Relaxed structures: I4/mmm WSi2(101) on Ibam SiS2(110)

9 cells of WSi2(101) on 4 of SiS2(110), with [010] along [1-1-3]; the film is strained by +3.6% and −3.3% in the plane and −0.1% along its normal. The learned potential PET-MAD placed the film on the substrate, for up to three pairs of terminations. DFT then relaxed up to 6 Å on each side of the interface, with the rest of the substrate held and the rest of the film rigid, and the same atoms of each slab alone.

The interface (64 S, 104 Si and 36 W atoms), relaxed in r2SCAN+rVV10:
204
Lattice="-8.2868 5.5059 0 -5.5245 -11.0119 0 0 0 44.8" pbc="T T F"
S -5.527 -8.382 6.983
S -8.29 -2.876 6.983
S -2.765 -2.876 6.983
S -5.527 2.63 6.983
S -8.291 -6.486 8.215
S -11.053 -0.98 8.215
S -5.529 -0.981 8.215
S -8.291 4.526 8.215
Si -9.672 -8.07 8.579
Si -6.907 -8.069 8.577
Si -4.148 -8.07 8.579
Si -9.669 -2.564 8.577
Si -6.91 -2.564 8.579
Si -4.145 -2.564 8.577
Si -1.386 -2.564 8.579
Si -6.907 2.942 8.577
S -11.051 -4.154 8.917
S -5.526 -4.154 8.917
S -8.289 1.352 8.917
S -2.764 1.352 8.917
S -5.528 -7.75 10.171
S -8.29 -2.244 10.171
S -2.766 -2.244 10.171
S -5.528 3.262 10.171
S -8.287 -5.739 11.855
S -11.049 -0.233 11.855
S -5.524 -0.233 11.855
S -8.287 5.273 11.855
S -11.049 -3.794 12.999
S -5.524 -3.794 12.999
S -8.287 1.712 12.999
S -2.762 1.712 12.999
Si -12.43 -5.358 13.433
Si -9.668 -5.358 13.433
Si -6.906 -5.358 13.433
Si -4.143 -5.358 13.433
Si -9.668 0.148 13.433
Si -6.906 0.148 13.433
Si -4.143 0.148 13.433
Si -1.381 0.148 13.433
S -11.049 -6.922 13.868
S -5.524 -6.922 13.868
S -8.287 -1.416 13.868
S -2.762 -1.416 13.868
S -5.524 -10.482 15.012
S -8.287 -4.976 15.012
S -2.762 -4.976 15.012
S -5.525 0.529 15.012
S -8.287 -8.566 16.666
S -11.049 -3.06 16.666
S -5.524 -3.06 16.666
S -8.287 2.446 16.666
S -11.049 -6.621 17.809
S -5.524 -6.621 17.809
S -8.287 -1.115 17.809
S -2.762 -1.115 17.809
Si -9.668 -8.185 18.244
Si -6.906 -8.185 18.244
Si -4.143 -8.185 18.244
Si -9.668 -2.679 18.244
Si -6.906 -2.679 18.244
Si -4.143 -2.679 18.244
Si -1.381 -2.679 18.244
Si -6.906 2.827 18.244
S -5.524 -9.749 18.679
S -8.287 -4.243 18.679
S -2.762 -4.243 18.679
S -5.524 1.263 18.679
S -8.287 -7.8 19.823
S -11.049 -2.294 19.823
S -5.525 -2.294 19.823
S -8.287 3.212 19.823
S -11.055 -5.858 21.381
S -5.543 -5.849 21.392
S -8.278 -0.339 21.394
S -2.786 -0.331 21.401
S -5.538 -9.367 22.531
S -8.297 -3.866 22.55
S -2.767 -3.867 22.535
S -5.542 1.659 22.588
Si -12.444 -5.429 22.949
Si -4.143 -5.438 22.949
Si -9.681 0.062 22.948
Si -9.678 -5.44 22.956
Si -6.927 -5.44 22.965
Si -6.914 0.077 22.99
Si -4.151 0.092 22.99
Si -1.394 0.075 22.97
S -8.299 -6.996 23.442
S -11.065 -1.496 23.416
S -8.293 4.028 23.438
S -5.529 -1.47 23.466
S -11.062 -4.975 24.507
S -5.525 -4.966 24.508
S -8.324 0.474 24.534
S -2.756 0.498 24.546
Si -6.092 -9.774 27.283
Si -8.866 -7.941 27.279
Si -11.632 -6.116 27.291
Si -5.17 -5.493 27.306
Si -7.951 -3.664 27.263
Si -10.703 -1.829 27.275
Si -4.271 -1.226 27.277
Si -7 0.633 27.328
Si -9.796 2.456 27.262
W -6.53 -7.465 28.241
W -9.291 -5.632 28.243
W -2.843 -5.019 28.23
W -12.056 -3.794 28.246
W -5.618 -3.176 28.25
W -8.37 -1.351 28.247
W -1.928 -0.738 28.242
W -4.685 1.1 28.238
W -7.455 2.943 28.244
Si -7.874 -9.422 29.103
Si -10.633 -7.587 29.114
Si -4.183 -6.978 29.118
Si -13.4 -5.747 29.118
Si -6.962 -5.131 29.111
Si -9.712 -3.307 29.103
Si -3.267 -2.694 29.103
Si -6.023 -0.859 29.122
Si -8.805 0.987 29.105
Si -5.515 -8.907 30.089
Si -8.274 -7.076 30.089
Si -11.039 -5.24 30.09
Si -4.594 -4.628 30.088
Si -7.358 -2.79 30.092
Si -10.116 -0.956 30.088
Si -3.67 -0.345 30.089
Si -6.435 1.493 30.089
Si -9.199 3.326 30.089
W -5.919 -6.558 31.132
W -8.681 -4.723 31.128
W -2.237 -4.111 31.128
W -11.445 -2.885 31.129
W -4.999 -2.275 31.131
W -7.76 -0.44 31.13
W -1.314 0.171 31.128
W -4.078 2.008 31.13
W -6.84 3.843 31.133
Si -7.25 -8.494 32.085
Si -10.011 -6.659 32.087
Si -3.565 -6.047 32.086
Si -12.772 -4.824 32.087
Si -6.329 -4.213 32.087
Si -9.09 -2.376 32.086
Si -2.644 -1.765 32.086
Si -5.406 0.071 32.086
Si -8.173 1.906 32.085
Si -4.878 -7.973 33.067
Si -7.641 -6.138 33.067
Si -10.403 -4.302 33.067
Si -3.958 -3.691 33.067
Si -6.72 -1.855 33.067
Si -9.482 -0.02 33.067
Si -3.037 0.592 33.067
Si -5.799 2.427 33.067
Si -8.561 4.263 33.067
W -6.202 -9.905 34.026
W -8.964 -8.069 34.026
W -11.727 -6.234 34.026
W -5.281 -5.622 34.026
W -8.044 -3.787 34.026
W -1.598 -3.175 34.026
W -10.806 -1.951 34.026
W -4.361 -1.34 34.026
W -7.123 0.496 34.026
Si -6.611 -7.555 35.064
Si -9.374 -5.719 35.064
Si -2.928 -5.107 35.064
Si -12.136 -3.884 35.064
Si -5.691 -3.272 35.064
Si -8.453 -1.437 35.064
Si -2.007 -0.825 35.064
Si -4.77 1.01 35.064
Si -7.532 2.846 35.064
Si -4.25 -7.036 36.041
Si -7.012 -5.201 36.041
Si -9.774 -3.366 36.041
Si -3.329 -2.754 36.041
Si -6.091 -0.919 36.041
Si -8.853 0.917 36.041
Si -2.408 1.528 36.041
Si -5.17 3.364 36.041
Si -7.933 5.199 36.041
W -5.582 -8.979 36.946
W -8.345 -7.143 36.946
W -11.107 -5.308 36.946
W -4.662 -4.696 36.946
W -7.424 -2.861 36.946
W -10.186 -1.026 36.946
W -3.741 -0.414 36.946
W -6.503 1.421 36.946
W -9.265 3.257 36.946
Si -6.014 -6.655 37.858
Si -8.776 -4.82 37.858
Si -2.331 -4.208 37.858
Si -11.539 -2.984 37.858
Si -5.093 -2.373 37.858
Si -7.856 -0.537 37.858
Si -1.41 0.075 37.858
Si -4.173 1.91 37.858
Si -6.935 3.745 37.858

The strained slab of I4/mmm WSi2(101) alone (72 Si and 36 W atoms), relaxed in r2SCAN+rVV10:
108
Lattice="-8.2868 5.5059 0 -5.5245 -11.0119 0 0 0 24" pbc="T T F"
Si -6.106 -9.756 6.706
Si -8.868 -7.921 6.706
Si -11.631 -6.085 6.706
Si -5.185 -5.474 6.706
Si -7.948 -3.638 6.706
Si -10.71 -1.803 6.706
Si -4.264 -1.191 6.706
Si -7.027 0.644 6.706
Si -9.789 2.479 6.706
W -6.532 -7.442 7.663
W -9.295 -5.607 7.663
W -2.849 -4.995 7.663
W -12.057 -3.771 7.663
W -5.612 -3.16 7.663
W -8.374 -1.324 7.663
W -1.929 -0.713 7.663
W -4.691 1.123 7.663
W -7.453 2.958 7.663
Si -7.875 -9.398 8.531
Si -10.637 -7.563 8.531
Si -4.192 -6.951 8.531
Si -13.399 -5.728 8.531
Si -6.954 -5.116 8.531
Si -9.716 -3.281 8.531
Si -3.271 -2.669 8.531
Si -6.033 -0.834 8.531
Si -8.795 1.002 8.531
Si -5.513 -8.885 9.512
Si -8.275 -7.05 9.512
Si -11.038 -5.215 9.512
Si -4.592 -4.603 9.512
Si -7.354 -2.768 9.512
Si -10.117 -0.932 9.512
Si -3.672 -0.321 9.512
Si -6.434 1.515 9.512
Si -9.196 3.35 9.512
W -5.918 -6.533 10.553
W -8.68 -4.698 10.553
W -2.235 -4.086 10.553
W -11.442 -2.862 10.553
W -4.997 -2.251 10.553
W -7.759 -0.415 10.553
W -1.314 0.197 10.553
W -4.076 2.032 10.553
W -6.839 3.867 10.553
Si -7.247 -8.469 11.51
Si -10.009 -6.633 11.51
Si -3.564 -6.022 11.51
Si -12.771 -4.798 11.51
Si -6.326 -4.186 11.51
Si -9.088 -2.351 11.51
Si -2.643 -1.739 11.51
Si -5.405 0.096 11.51
Si -8.168 1.931 11.51
Si -4.876 -7.947 12.492
Si -7.638 -6.111 12.492
Si -10.4 -4.276 12.492
Si -3.955 -3.664 12.492
Si -6.717 -1.829 12.492
Si -9.479 0.007 12.492
Si -3.034 0.618 12.492
Si -5.796 2.454 12.492
Si -8.559 4.289 12.492
W -6.199 -9.878 13.451
W -8.962 -8.043 13.451
W -11.724 -6.207 13.451
W -5.279 -5.596 13.451
W -8.041 -3.76 13.451
W -1.595 -3.149 13.451
W -10.803 -1.925 13.451
W -4.358 -1.313 13.451
W -7.12 0.522 13.451
Si -6.608 -7.528 14.489
Si -9.371 -5.693 14.489
Si -2.925 -5.081 14.489
Si -12.133 -3.857 14.489
Si -5.688 -3.246 14.489
Si -8.45 -1.41 14.489
Si -2.005 -0.799 14.489
Si -4.767 1.037 14.489
Si -7.529 2.872 14.489
Si -4.247 -7.01 15.467
Si -7.009 -5.175 15.467
Si -9.771 -3.339 15.467
Si -3.326 -2.728 15.467
Si -6.088 -0.892 15.467
Si -8.851 0.943 15.467
Si -2.405 1.555 15.467
Si -5.168 3.39 15.467
Si -7.93 5.225 15.467
W -5.58 -8.952 16.372
W -8.342 -7.117 16.372
W -11.104 -5.282 16.372
W -4.659 -4.67 16.372
W -7.421 -2.835 16.372
W -10.183 -0.999 16.372
W -3.738 -0.387 16.372
W -6.5 1.448 16.372
W -9.263 3.283 16.372
Si -6.011 -6.629 17.283
Si -8.774 -4.793 17.283
Si -2.328 -4.181 17.283
Si -11.536 -2.958 17.283
Si -5.09 -2.346 17.283
Si -7.853 -0.511 17.283
Si -1.407 0.101 17.283
Si -4.17 1.936 17.283
Si -6.932 3.772 17.283
